Relaxed crystal structures

KCaBO3 (C2/c), relaxed in r2SCAN:
{"group": "C2/c", "cell": {"a": 5.469, "b": 9.484, "c": 6.213, "beta": 92.82}, "sites": [["K", "4e", 0, 0.3332, 0.25], ["Ca", "4a", 0, 0, 0], ["B", "4e", 0, 0.6666, 0.25], ["O", "4e", 0, 0.8128, 0.25], ["O", "8f", 0.2182, 0.4065, 0.7355]]}

LiZnBO3 (P-1), relaxed in r2SCAN:
{"group": "P-1", "cell": {"a": 5.055, "b": 5.012, "c": 6.092, "alpha": 114.62, "beta": 113.76, "gamma": 60.78}, "sites": [["Li", "2i", 0.3699, 0.2367, 0.6707], ["Zn", "2i", 0.748, 0.6186, 0.7912], ["B", "2i", 0.9233, 0.0749, 0.2545], ["O", "2i", 0.6681, 0.3535, 0.2853], ["O", "2i", 0.2118, 0.0762, 0.2997], ["O", "2i", 0.8923, 0.786, 0.1835]]}

LiBeBO3 (Cc), relaxed in r2SCAN:
{"group": "Cc", "cell": {"a": 8.216, "b": 4.756, "c": 5.488, "beta": 119.19}, "sites": [["Li", "4a", 0.8, 0.4233, 0.68], ["Be", "4a", 0.1514, 0.4295, 0.744], ["B", "4a", -0.0385, 0.0833, 0.1546], ["O", "4a", -0.0232, 0.3653, 0.1252], ["O", "4a", 0.1015, 0.8983, 0.209], ["O", "4a", 0.7844, 0.9821, 0.0977]]}

LiBeBO3 (P1), relaxed in r2SCAN:
{"group": "P1", "cell": {"a": 4.709, "b": 4.677, "c": 2.857, "alpha": 101.41, "beta": 60.48, "gamma": 120.31}, "sites": [["Li", "1a", 0.262, 0.655, 0.2], ["Be", "1a", 0.6067, 0.3282, 0.1648], ["B", "1a", -0.0098, -0.0006, -0.0118], ["O", "1a", 0.3442, 0.2781, 0.8738], ["O", "1a", 0.7226, 0.0439, 0.0072], ["O", "1a", 0.9567, 0.6904, 0.988]]}

LiBeBO3 (Cc), relaxed in r2SCAN:
{"group": "Cc", "cell": {"a": 8.147, "b": 4.662, "c": 5.559, "beta": 115.46}, "sites": [["Li", "4a", 0.767, 0.4127, 0.58], ["Be", "4a", 0.1073, 0.411, 0.6095], ["B", "4a", 0.9613, 0.0881, 0.1894], ["O", "4a", 0.9955, 0.3852, 0.2319], ["O", "4a", 0.1008, 0.9161, 0.1944], ["O", "4a", 0.802, 0.9755, 0.1652]]}

LiBeBO3 (P-1), relaxed in r2SCAN:
{"group": "P-1", "cell": {"a": 4.667, "b": 4.605, "c": 5.85, "alpha": 107.83, "beta": 111.71, "gamma": 61.14}, "sites": [["Li", "2i", 0.3701, 0.2561, 0.6618], ["Be", "2i", 0.7733, 0.6421, 0.8434], ["B", "2i", 0.9021, 0.0706, 0.2312], ["O", "2i", 0.5983, 0.3307, 0.2401], ["O", "2i", 0.1892, 0.1244, 0.2927], ["O", "2i", 0.9225, 0.7432, 0.1602]]}
